Relaxed structures: In0.1875Al0.8125N/GaN on In0.1875Al0.8125N(0001)

Each layer is strained to the substrate's lattice, and an alloy is one quasirandom cell.

A superlattice of the two layers (Al18Ga24In6N48), relaxed in r2SCAN:
96
Lattice="6.368 0 0 -3.184 5.5149 0 0 0 30.9222" pbc="T T T"
N 1.579 0.772 0.528
N 4.789 0.772 0.528
N 0 3.811 0.62
N 3.184 3.824 0.678
In 0 1.836 1.338
In 3.184 1.813 1.3
Al -1.57 4.614 1.258
Al 1.57 4.614 1.258
N -1.459 4.688 3.172
N 1.458 4.689 3.172
N 3.184 1.696 3.422
N 0 1.84 3.49
Al 0 3.72 3.9
In 3.184 3.725 3.901
Al 1.603 0.897 3.969
Al 4.765 0.897 3.969
N 0 3.697 5.809
N 1.593 0.898 5.865
N 4.774 0.898 5.865
N 3.184 3.678 6.017
Al 0 1.846 6.403
Al 3.184 1.823 6.462
Al -1.578 4.59 6.468
Al 1.578 4.59 6.468
N 0 1.853 8.305
N -1.581 4.583 8.328
N 1.58 4.583 8.328
N 3.184 1.838 8.351
Al 1.585 0.902 8.868
Al 4.783 0.902 8.868
Al 0 3.688 8.916
Al 3.184 3.696 8.909
N 1.575 0.771 10.708
N 4.792 0.771 10.708
N 0 3.801 10.798
N 3.184 3.815 10.827
Al -1.575 4.608 11.434
Al 1.574 4.608 11.434
In 0 1.831 11.532
In 3.184 1.813 11.482
N -1.465 4.677 13.354
N 1.465 4.677 13.354
N 3.184 1.693 13.601
N 0 1.835 13.672
Al 1.603 0.889 14.139
Al 4.765 0.889 14.139
Al 0 3.715 14.076
In 3.184 3.718 14.111
N 1.592 0.889 16.031
N 4.776 0.889 16.031
N 0 3.691 15.991
N 3.184 3.671 16.223
Ga 0 1.837 16.643
Ga 3.184 1.801 16.7
Ga -1.57 4.592 16.731
Ga 1.57 4.592 16.732
N 0 1.838 18.612
N 3.184 1.821 18.649
N -1.58 4.594 18.668
N 1.58 4.594 18.668
Ga 1.587 0.92 19.274
Ga 4.781 0.92 19.274
Ga 0 3.664 19.289
Ga 3.184 3.667 19.26
N 1.589 0.922 21.221
N 4.78 0.922 21.221
N 0 3.672 21.232
N 3.184 3.676 21.214
Ga 3.184 1.839 21.844
Ga -1.594 4.597 21.845
Ga 1.595 4.597 21.844
Ga 0 1.837 21.857
N 0 1.84 23.803
N 3.184 1.841 23.794
N -1.593 4.602 23.794
N 1.593 4.602 23.794
Ga 1.594 0.924 24.427
Ga 4.774 0.924 24.427
Ga 0 3.682 24.417
Ga 3.184 3.68 24.416
N 1.594 0.928 26.379
N 4.774 0.928 26.379
N 0 3.684 26.362
N 3.184 3.682 26.361
Ga 0 1.853 26.998
Ga 3.184 1.855 27.009
Ga -1.594 4.596 26.989
Ga 1.594 4.596 26.989
N -1.595 4.588 28.93
N 1.596 4.588 28.93
N 0 1.859 28.951
N 3.184 1.864 28.97
Ga 1.587 0.909 29.544
Ga 4.781 0.909 29.543
Ga 0 3.701 29.584
Ga 3.184 3.709 29.614

A superlattice of the two layers (Al20Ga24In4N48), relaxed in r2SCAN:
96
Lattice="6.368 0 0 -3.184 5.5149 0 0 0 30.9222" pbc="T T T"
N 3.184 1.69 0.668
N 0 1.841 0.748
N -1.462 4.676 0.668
N 1.462 4.676 0.668
Al 1.603 0.918 1.317
Al 4.765 0.918 1.317
Al 0 3.692 1.309
In 3.184 3.679 1.316
N 1.597 0.925 3.238
N 4.771 0.925 3.238
N 0 3.686 3.222
N 3.184 3.681 3.435
Al 0 1.851 3.822
Al 3.184 1.833 3.882
Al -1.576 4.605 3.862
Al 1.576 4.605 3.862
N 0 1.858 5.731
N -1.579 4.6 5.74
N 1.579 4.6 5.74
N 3.184 1.845 5.778
Al 1.585 0.912 6.306
Al 4.783 0.912 6.306
Al 0 3.7 6.338
Al 3.184 3.71 6.329
N 1.576 0.784 8.155
N 4.793 0.784 8.155
N 0 3.811 8.235
N 3.184 3.828 8.265
In 3.184 1.829 8.939
Al -1.573 4.618 8.885
Al 1.574 4.618 8.885
In 0 1.845 8.993
N -1.462 4.68 10.818
N 1.462 4.68 10.818
N 3.184 1.695 11.07
N 0 1.837 11.148
Al 1.604 0.889 11.621
Al 4.764 0.889 11.621
Al 0 3.718 11.563
In 3.184 3.722 11.577
N 1.594 0.888 13.527
N 4.775 0.888 13.527
N 0 3.692 13.492
N 3.184 3.672 13.706
Al 0 1.831 14.074
Al 3.184 1.806 14.132
Al -1.577 4.591 14.161
Al 1.577 4.591 14.161
N 0 1.833 15.986
N 3.184 1.815 16.024
N -1.58 4.589 16.041
N 1.58 4.589 16.041
Ga 1.587 0.914 16.672
Ga 4.781 0.914 16.672
Ga 0 3.659 16.683
Ga 3.184 3.662 16.657
N 1.589 0.914 18.63
N 4.779 0.914 18.63
N 0 3.665 18.637
N 3.184 3.668 18.622
Ga 0 1.83 19.273
Ga 3.184 1.832 19.262
Ga -1.594 4.588 19.262
Ga 1.594 4.588 19.262
N 0 1.833 21.231
N 3.184 1.834 21.223
N -1.593 4.592 21.222
N 1.593 4.592 21.222
Ga 1.593 0.914 21.861
Ga 4.774 0.914 21.861
Ga 0 3.674 21.859
Ga 3.184 3.672 21.859
N 1.594 0.917 23.822
N 4.774 0.917 23.822
N 0 3.678 23.821
N 3.184 3.675 23.82
Ga 0 1.838 24.45
Ga 3.184 1.839 24.461
Ga -1.594 4.594 24.461
Ga 1.593 4.594 24.461
N 0 1.84 26.404
N 3.184 1.842 26.422
N -1.594 4.595 26.423
N 1.594 4.595 26.422
Ga 1.587 0.923 27.048
Ga 4.781 0.923 27.048
Ga 0 3.672 27.048
Ga 3.184 3.678 27.071
N 1.582 0.928 29.001
N 4.786 0.928 29.001
N 0 3.668 29.003
N 3.184 3.679 29.049
Ga 3.184 1.816 29.642
Ga -1.571 4.611 29.643
Ga 1.571 4.611 29.643
Ga 0 1.84 29.677
